Relaxed crystal structures

Cs2PbO3 (Cmcm), relaxed in r2SCAN+rVV10:
{"group": "Cmcm", "cell": {"a": 11.263, "b": 7.781, "c": 6.044}, "sites": [["Cs", "8g", 0.3373, 0.147, 0.25], ["Pb", "4c", 0, 0.09, 0.25], ["O", "8e", 0.1255, 0, 0], ["O", "4c", 0, 0.3517, 0.25]]}

Cs2O (R-3m), relaxed in r2SCAN+rVV10:
{"group": "R-3m", "cell": {"a": 4.133, "c": 19.402}, "sites": [["Cs", "6c", 0, 0, 0.2553], ["O", "3a", 0, 0, 0]]}

PbO2 (P-3m1), relaxed in r2SCAN+rVV10:
{"group": "P-3m1", "cell": {"a": 3.372, "c": 4.36}, "sites": [["Pb", "1a", 0, 0, 0], ["O", "2d", "1/3", "2/3", 0.2376]]}

NaO3 (Pmmn), relaxed in r2SCAN+rVV10:
{"group": "Pmmn", "origin": 2, "cell": {"a": 3.596, "b": 5.301, "c": 5.472}, "sites": [["Na", "2a", 0.25, 0.25, 0.8153], ["O", "2a", 0.25, 0.25, 0.358], ["O", "4e", 0.25, 0.4599, 0.222]]}

CsNa3O2 (P-3m1), relaxed in r2SCAN+rVV10:
{"group": "P-3m1", "cell": {"a": 3.917, "c": 16.332}, "sites": [["O", "2d", "1/3", "2/3", 0.0959], ["O", "2c", 0, 0, 0.2887], ["Na", "2d", "1/3", "2/3", 0.9518], ["Na", "2c", 0, 0, 0.1439], ["Na", "2d", "1/3", "2/3", 0.2398], ["Cs", "2d", "2/3", "1/3", 0.3866]]}

NaO2 (Immm), relaxed in r2SCAN+rVV10:
{"group": "Immm", "cell": {"a": 3.819, "b": 4.64, "c": 4.22}, "sites": [["Na", "2a", 0, 0, 0], ["O", "4j", 0, 0.5, 0.1581]]}

PbO2 (Pnma), relaxed in r2SCAN+rVV10:
{"group": "Pbnm", "cell": {"a": 4.761, "b": 10.387, "c": 3.401}, "sites": [["Pb", "4c", -0.1215, 0.8707, 0.25], ["O", "4c", 0.9758, 0.2447, 0.25], ["O", "4c", 0.2399, 0.0074, 0.25]]}

Cs3NaPb8O18 (P63/mmc), relaxed in r2SCAN+rVV10:
{"group": "P6_3/mmc", "cell": {"a": 9.99, "c": 14.323}, "sites": [["Na", "2a", 0, 0, 0], ["Pb", "12i", 0.329, 0, 0], ["Pb", "4f", "1/3", "2/3", 0.0028], ["O", "12k", 0.1197, 0.2394, 0.0809], ["O", "12k", 0.4452, 0.8904, 0.0734], ["O", "12k", 0.776, 0.552, 0.078], ["Cs", "6h", 0.867, 0.734, 0.25]]}

Cs3NaPb7O16 (Cmcm), relaxed in r2SCAN+rVV10:
{"group": "Cmcm", "cell": {"a": 13.33, "b": 11.516, "c": 14.298}, "sites": [["Na", "4a", 0, 0, 0], ["Pb", "4b", 0, 0.5, 0], ["Pb", "8e", 0.2471, 0, 0], ["Pb", "16h", 0.1234, 0.2462, -0.0007], ["O", "8f", 0, 0.1792, 0.0805], ["O", "16h", 0.1349, 0.9107, 0.0819], ["O", "8f", 0, 0.6656, 0.0795], ["O", "16h", 0.2512, 0.1676, 0.0778], ["O", "16h", 0.125, 0.4156, 0.0726], ["Cs", "4c", 0, 0.8057, 0.25], ["Cs", "8g", 0.147, 0.1057, 0.25]]}

Cs3NaPb8O18 (R-3m), relaxed in r2SCAN+rVV10:
{"group": "R-3m", "cell": {"a": 9.979, "c": 21.524}, "sites": [["Na", "3a", 0, 0, 0], ["Pb", "18f", 0.3286, 0, 0], ["Pb", "6c", 0, 0, 0.3273], ["O", "18h", 0.1208, 0.8792, 0.0527], ["O", "18h", 0.4424, 0.5576, 0.0474], ["O", "18h", 0.7773, 0.2227, 0.055], ["Cs", "6c", 0, 0, 0.1561], ["Cs", "3b", 0, 0, 0.5]]}

Cs3NaPb8O18 (C2/m), relaxed in r2SCAN+rVV10:
{"group": "C2/m", "cell": {"a": 14.772, "b": 10.046, "c": 15.019, "beta": 112.07}, "sites": [["Na", "4i", 0.8006, 0, 0.1011], ["Pb", "8j", 0.808, 0.33, 0.0974], ["Pb", "4i", 0.9124, 0.5, 0.3057], ["Pb", "8j", 0.911, 0.1632, 0.3036], ["Pb", "4i", 0.1473, 0, 0.487], ["Pb", "8j", 0.1461, 0.3333, 0.4887], ["O", "4i", 1.0169, 0, 0.3601], ["O", "8j", 1.014, 0.3325, 0.3628], ["O", "4i", 0.9221, 0.5, 0.1638], ["O", "8j", 0.9175, 0.1798, 0.1641], ["O", "4i", 0.7853, 0, 0.9391], ["O", "8j", 0.8128, 0.314, 0.9554], ["O", "4i", 0.6895, 0.5, 0.7388], ["O", "8j", 0.688, 0.165, 0.7473], ["O", "4i", 0.6101, 0, 0.5593], ["O", "8j", 0.6112, 0.3334, 0.5592], ["O", "4i", 0.1952, 0.5, 0.42], ["O", "8j", 0.1973, 0.1674, 0.421], ["Cs", "2a", 0, 0, 0], ["Cs", "2b", 0, 0.5, 0], ["Cs", "8j", 0.1277, 0.2955, 0.2272]]}

Cs3NaPb8O18 (P2/m), relaxed in r2SCAN+rVV10:
{"group": "P2/m", "cell": {"a": 10.736, "b": 10.061, "c": 10.85, "beta": 89.11}, "sites": [["Na", "1a", 0, 0, 0], ["Na", "1h", 0.5, 0.5, 0.5], ["Pb", "2i", 0, 0.3294, 0], ["Pb", "2l", 0.5, 0.1703, 0.5], ["Pb", "2n", 0.2723, 0.5, 0.9899], ["Pb", "4o", 0.2662, 0.1643, 0.9928], ["Pb", "2m", 0.5027, 0, 0.7692], ["Pb", "4o", 0.5188, 0.3365, 0.7641], ["O", "2m", 0.3471, 0, 0.098], ["O", "4o", 0.356, 0.3302, 0.0813], ["O", "2n", 0.0934, 0.5, 0.0907], ["O", "4o", 0.0971, 0.1786, 0.1027], ["O", "2m", 0.8077, 0, 0.1126], ["O", "4o", 0.8233, 0.3335, 0.1079], ["O", "2n", 0.5897, 0.5, 0.1521], ["O", "4o", 0.588, 0.17, 0.1519], ["O", "2m", 0.3967, 0, 0.5907], ["O", "4o", 0.4031, 0.317, 0.6039], ["O", "2n", 0.3844, 0.5, 0.3136], ["O", "4o", 0.3888, 0.1572, 0.3283], ["Cs", "2m", 0.1565, 0, 0.3057], ["Cs", "4o", 0.1726, 0.2071, 0.6629]]}
